Relaxed surfaces of YZrCr2O6 (P21)

Miller indices refer to the conventional cell with roughly a = 5.2 Å, b = 5.7 Å, c = 7.6 Å, beta = 90.3°. A slab's termination, or an adsorbate's site, needn't be the most stable one. Unless it was free, the lattice is the bulk crystal's, which may come from another functional.

A (100) slab (24 Cr, 72 O, 12 Y and 12 Zr atoms), relaxed in r2SCAN with the first 44 atoms held:
120
Lattice="5.663 0 0 0 14.7291 0 0 0 29.7154" pbc="T T F"
O 1.782 6.087 11.941
O 1.782 13.452 11.941
O 4.613 1.748 12.712
O 4.611 6.112 12.726
O 4.613 9.113 12.712
O 4.611 13.476 12.726
O 3.187 3.931 12.839
O 3.187 11.296 12.839
Y 0.451 0.258 13.461
Y 0.451 7.623 13.461
Cr 2.817 2.145 13.555
Cr 2.822 5.708 13.61
Cr 2.817 9.509 13.555
Cr 2.822 13.073 13.61
Zr 5.175 3.922 13.777
Zr 5.175 11.287 13.777
O 2.597 0.262 14.152
O 2.597 7.627 14.152
O 1.119 2.667 14.493
O 1.036 5.319 14.549
O 1.119 10.032 14.493
O 1.036 12.683 14.549
O 3.867 2.674 15.166
O 3.951 5.325 15.222
O 3.867 10.038 15.166
O 3.951 12.69 15.222
O 5.429 0.365 15.564
O 5.429 7.73 15.564
Zr 2.344 4.07 15.938
Zr 2.344 11.434 15.938
Cr 5.653 2.284 16.106
Cr 5.653 9.649 16.106
Cr 5.648 5.848 16.16
Cr 5.648 13.212 16.16
Y 3.283 0.37 16.255
Y 3.283 7.734 16.255
O 0.355 4.061 16.877
O 0.355 11.426 16.877
O 1.779 1.881 16.99
O 1.782 6.244 17.003
O 1.779 9.245 16.99
O 1.782 13.609 17.003
O 4.613 1.905 17.774
O 4.613 9.27 17.774
O 4.718 5.812 7.743
O 4.718 13.177 7.743
O 4.72 2.03 7.755
O 4.72 9.395 7.755
O 3.035 3.924 8.125
O 3.035 11.288 8.125
Y 0.164 0.236 8.346
Cr 2.767 2.061 8.343
Cr 2.767 5.786 8.324
Y 0.164 7.6 8.346
Cr 2.767 9.426 8.343
Cr 2.767 13.151 8.324
Zr 5.023 3.922 8.649
Zr 5.023 11.286 8.649
O 2.423 0.238 8.938
O 2.423 7.603 8.938
O 1.083 2.62 9.502
O 1.075 5.235 9.495
O 1.083 9.984 9.502
O 1.075 12.599 9.495
O 3.959 2.623 10.27
O 3.959 5.246 10.263
O 3.959 9.988 10.27
O 3.959 12.61 10.263
O 5.387 0.238 10.496
O 5.387 7.602 10.496
Zr 2.392 3.944 10.797
Zr 2.392 11.309 10.797
Y 3.205 0.212 11.058
Cr 0.006 2.125 11.096
Cr 0.008 5.717 11.108
Y 3.206 7.576 11.058
Cr 0.006 9.489 11.096
Cr 0.008 13.082 11.108
O 0.401 3.914 11.797
O 0.401 11.279 11.797
O 1.751 1.675 11.955
O 1.751 9.04 11.955
O 4.583 6.317 17.76
O 4.583 13.682 17.76
O 3.232 4.078 17.918
O 3.232 11.442 17.918
Cr 2.839 2.275 18.607
Cr 2.837 5.868 18.62
Cr 2.839 9.64 18.607
Cr 2.837 13.232 18.62
Y 0.374 0.416 18.657
Y 0.374 7.781 18.657
Zr 5.223 4.048 18.918
Zr 5.223 11.413 18.918
O 2.556 0.39 19.219
O 2.556 7.754 19.219
O 1.127 5.369 19.446
O 1.127 12.734 19.446
O 1.128 2.747 19.453
O 1.128 10.111 19.453
O 3.907 2.758 20.22
O 3.915 5.373 20.214
O 3.907 10.122 20.22
O 3.915 12.737 20.214
O 5.255 0.389 20.777
O 5.255 7.754 20.777
Zr 2.191 4.071 21.067
Zr 2.192 11.435 21.067
Y 2.995 0.392 21.369
Cr 5.599 2.206 21.391
Cr 5.598 5.931 21.372
Y 2.995 7.756 21.369
Cr 5.599 9.571 21.391
Cr 5.598 13.296 21.373
O 0.203 4.069 21.591
O 0.203 11.433 21.591
O 1.887 2.18 21.973
O 1.888 5.962 21.961
O 1.887 9.545 21.973
O 1.888 13.327 21.961

A (010) slab (16 Cr, 48 O, 8 Y and 8 Zr atoms), relaxed in r2SCAN with the first 34 atoms held:
80
Lattice="5.0646 0 0 -0.4565 14.722 0 0 0 25.9658" pbc="T T F"
O 2.885 1.5 10.481
O 2.657 8.861 10.481
Zr 3.868 3.721 11.046
Zr 3.64 11.082 11.046
O 0.479 7.331 11.299
O 0.251 14.692 11.299
Cr 1.245 1.87 11.519
Cr 1.08 5.431 11.524
Cr 1.017 9.231 11.519
Cr 0.852 12.792 11.524
O 1.906 3.678 11.889
O 1.678 11.039 11.889
Y 3.667 0.012 11.985
Y 3.438 7.373 11.985
O 4.683 2.349 12.569
O 4.455 9.71 12.569
O 4.545 4.998 12.653
O 4.317 12.359 12.653
O 2.1 1.5 13.316
O 1.951 5.861 13.313
O 1.872 8.861 13.316
O 1.723 13.222 13.313
Zr 0.968 3.64 13.878
Zr 0.74 11.001 13.878
O 4.357 0.03 14.131
O 4.129 7.391 14.131
Cr 3.756 1.93 14.355
Cr 3.591 5.491 14.35
Cr 3.528 9.291 14.355
Cr 3.363 12.852 14.35
O 2.93 3.683 14.72
O 2.702 11.044 14.72
Y 1.17 7.349 14.816
Y 0.942 14.71 14.816
O 1.964 1.836 7.783
O 1.834 5.508 7.793
O 1.736 9.197 7.783
O 1.606 12.869 7.793
O 4.349 0.029 8.43
Zr 1.219 3.648 8.356
O 4.121 7.39 8.43
Zr 0.991 11.009 8.356
Cr 3.776 1.866 8.63
Cr 3.643 5.527 8.627
Cr 3.548 9.227 8.63
Cr 3.415 12.888 8.627
Y 1.17 7.341 8.966
Y 0.942 14.702 8.966
O 3.124 3.681 9.071
O 2.896 11.042 9.071
O 0.155 4.982 9.849
O -0.074 12.343 9.849
O 0.262 2.431 9.877
O 0.034 9.792 9.877
O 2.714 5.802 10.586
O 2.486 13.163 10.586
O 0.297 2.354 15.293
O 0.154 4.973 15.273
O 0.068 9.715 15.293
O -0.075 12.334 15.273
O 2.886 1.432 16.02
O 2.715 5.99 16.008
O 2.658 8.793 16.02
O 2.487 13.351 16.008
Zr 3.856 3.673 16.922
Zr 3.628 11.034 16.922
O 0.849 -0.001 16.992
O 0.621 7.36 16.992
Cr 1.31 1.9 17.221
Cr 1.189 5.48 17.226
Cr 1.082 9.261 17.221
Cr 0.961 12.841 17.226
O 1.966 3.708 17.508
O 1.738 11.069 17.508
Y 3.862 0.001 17.555
Y 3.634 7.362 17.555
O 4.584 2.143 18.001
O 4.467 5.225 18.009
O 4.356 9.504 18.001
O 4.238 12.586 18.009
